Relaxed point defects in Co3Pd (P63/mmc)

Each is one defect in a periodic cell, named by the atoms that it adds and removes. Nearby atoms may have rearranged, and its site needn't be the most stable one. Unless it was free, the lattice is the bulk crystal's, which may come from another functional.

Tb in place of one Co atom (Co47Pd16Tb, net moment 92.3 μB), relaxed in r2SCAN:
64
Lattice="-2.5862 4.4794 8.2115 2.5862 -4.4794 8.2115 10.3448 0 0" pbc="T T T"
Pd 7.759 1.517 3.046
Co 1.187 -0.692 3.066
Co 3.977 -0.698 3.068
Co 6.38 -0.679 3.053
Co 9.14 -0.673 3.053
Co 0.004 1.441 3.086
Co 5.165 1.438 3.087
Pd 2.582 1.426 3.161
Pd 7.779 -1.53 5.027
Pd 2.563 -1.499 5.065
Co 1.164 0.692 5.14
Co 4.001 0.692 5.12
Co 6.416 0.699 5.084
Co 9.109 0.699 5.102
Co 5.179 -1.396 5.151
Co 10.337 -1.395 5.16
Co 6.507 -0.687 7.041
Pd 5.168 -3.054 7.103
Co 3.849 -0.688 7.061
Co 9.104 -0.696 7.147
Pd 2.576 1.516 7.121
Pd 7.768 1.526 7.128
Co 2.59 -3.038 7.179
Co 7.752 -3.041 7.178
Pd 10.345 -2.963 7.218
Co 1.229 -0.697 7.163
Co -0.006 1.383 7.204
Co -1.399 3.788 7.198
Co 1.391 3.782 7.197
Co 3.794 3.8 7.211
Co 6.554 3.806 7.211
Co 5.178 1.29 7.26
Co 3.724 -3.878 9.238
Co 6.624 -3.886 9.238
Co 8.988 -3.79 9.238
Co 11.704 -3.786 9.238
Pd 2.508 -1.489 9.238
Tb 5.182 -1.468 9.238
Pd 7.843 -1.49 9.238
Co 10.345 -1.33 9.238
Co 1.249 0.734 9.238
Co 9.096 0.73 9.238
Co 3.815 0.832 9.238
Co 6.538 0.833 9.238
Pd -0.003 2.982 9.238
Co 2.592 3.011 9.238
Pd 5.174 2.992 9.238
Co 7.754 3.023 9.238
Co 5.178 1.29 11.216
Co 1.229 -0.697 11.313
Co 9.104 -0.696 11.329
Co -0.006 1.383 11.272
Pd 7.768 1.526 11.348
Co 3.849 -0.688 11.415
Co 6.507 -0.687 11.435
Pd 2.576 1.516 11.355
Co 5.179 -1.396 13.325
Co 10.337 -1.395 13.316
Co 1.164 0.692 13.336
Pd 2.563 -1.499 13.411
Pd 7.779 -1.53 13.449
Co 4.001 0.692 13.356
Co 6.416 0.699 13.392
Co 9.109 0.699 13.374

Tb in place of one Pd atom (Co48Pd15Tb, net moment 93.5 μB), relaxed in r2SCAN:
64
Lattice="-2.5862 4.4794 8.2115 2.5862 -4.4794 8.2115 10.3448 0 0" pbc="T T T"
Pd 2.553 1.518 3.033
Pd 7.785 1.509 3.038
Co 1.215 -0.713 3.087
Co 3.959 -0.701 3.078
Co 6.394 -0.704 3.075
Co 9.117 -0.718 3.081
Co 5.173 1.41 3.075
Co -0.008 1.333 3.184
Pd 2.584 -1.494 5.124
Pd 7.755 -1.495 5.132
Co 5.182 -1.436 5.094
Co 10.329 -1.411 5.136
Co 1.252 0.723 5.132
Co 3.934 0.727 5.094
Co 6.383 0.699 5.092
Co 9.115 0.692 5.129
Co 2.578 -3.146 7.08
Co 1.151 -0.673 7.08
Co 4.03 -0.66 7.054
Pd 7.756 1.492 7.142
Co 7.76 -3.069 7.19
Pd 5.139 -2.961 7.231
Pd 10.372 -2.971 7.226
Co 6.408 -0.699 7.173
Co 9.108 -0.704 7.183
Co -0.01 1.409 7.178
Co 5.185 1.42 7.173
Pd 2.591 1.452 7.231
Co -1.371 3.766 7.178
Co 1.373 3.779 7.186
Co 3.808 3.775 7.19
Co 6.53 3.761 7.183
Co 3.812 -3.886 9.238
Co 11.713 -3.878 9.238
Co 6.541 -3.78 9.238
Co 8.965 -3.783 9.238
Tb 2.607 -1.481 9.238
Pd 7.761 -1.499 9.238
Co 10.257 -1.356 9.238
Co 5.277 -1.35 9.238
Co 6.448 0.736 9.238
Co 9.074 0.733 9.238
Co 1.127 0.764 9.238
Co 4.056 0.765 9.238
Pd 0.002 2.987 9.238
Pd 5.169 2.991 9.238
Co 7.758 3.012 9.238
Co 2.583 3.075 9.238
Pd 2.591 1.452 11.245
Co 6.408 -0.699 11.303
Co 9.108 -0.704 11.292
Co -0.01 1.409 11.298
Co 5.185 1.42 11.303
Pd 7.756 1.492 11.334
Co 1.151 -0.673 11.396
Co 4.03 -0.66 11.422
Pd 7.755 -1.495 13.344
Co 10.329 -1.411 13.34
Co 1.252 0.723 13.344
Co 9.115 0.692 13.347
Pd 2.584 -1.494 13.352
Co 5.182 -1.436 13.382
Co 3.934 0.727 13.382
Co 6.383 0.699 13.384
